Relaxed crystal structures

BiBr2F (Immm), relaxed in r2SCAN+D4:
{"group": "Immm", "cell": {"a": 4.164, "b": 4.516, "c": 12.809}, "sites": [["Bi", "2a", 0, 0, 0], ["Br", "4j", 0.5, 0, 0.1556], ["F", "2d", 0.5, 0, 0.5]]}

Bi2Te2S (R-3m), relaxed in r2SCAN+D4:
{"group": "R-3m", "cell": {"a": 4.26, "c": 30.78}, "sites": [["Bi", "6c", 0, 0, 0.3898], ["Te", "6c", 0, 0, 0.2194], ["S", "3a", 0, 0, 0]]}

NdBiO2Br2 (P4mm), relaxed in r2SCAN+D4:
{"group": "P4mm", "cell": {"a": 3.979, "c": 7.894}, "sites": [["Nd", "1a", 0, 0, 0], ["Bi", "1b", 0.5, 0.5, 0.3089], ["O", "2c", 0.5, 0, 0.1592], ["Br", "1a", 0, 0, 0.5161], ["Br", "1b", 0.5, 0.5, 0.8155]]}

BiGeTe3 (P-31m), relaxed in r2SCAN+D4:
{"group": "P-31m", "cell": {"a": 7.372, "c": 7.329}, "sites": [["Bi", "2c", "1/3", "2/3", 0], ["Ge", "2e", 0, 0, 0.1645], ["Te", "6k", 0.3343, 0, 0.274]]}

Bi2OSe2 (P4/nmm), relaxed in r2SCAN+D4:
{"group": "P4/nmm", "origin": 2, "cell": {"a": 4.041, "c": 14.677}, "sites": [["Bi", "2c", 0.25, 0.25, 0.0832], ["Bi", "2c", 0.25, 0.25, 0.6372], ["O", "2a", 0.75, 0.25, 0], ["Se", "2c", 0.25, 0.25, 0.3997], ["Se", "2c", 0.25, 0.25, 0.8168]]}

Bi2TeS2 (R3m), relaxed in r2SCAN+D4:
{"group": "R3m", "cell": {"a": 4.139, "c": 29.369}, "sites": [["Bi", "3a", 0, 0, 0], ["Bi", "3a", 0, 0, 0.2103], ["Te", "3a", 0, 0, 0.3952], ["S", "3a", 0, 0, 0.6039], ["S", "3a", 0, 0, 0.8302]]}

BiGeTe3 (R-3), relaxed in r2SCAN+D4:
{"group": "R-3", "cell": {"a": 7.376, "c": 21.879}, "sites": [["Bi", "6c", 0, 0, 0.3332], ["Ge", "6c", 0, 0, 0.0551], ["Te", "18f", 0.3338, -0.0008, 0.0918]]}
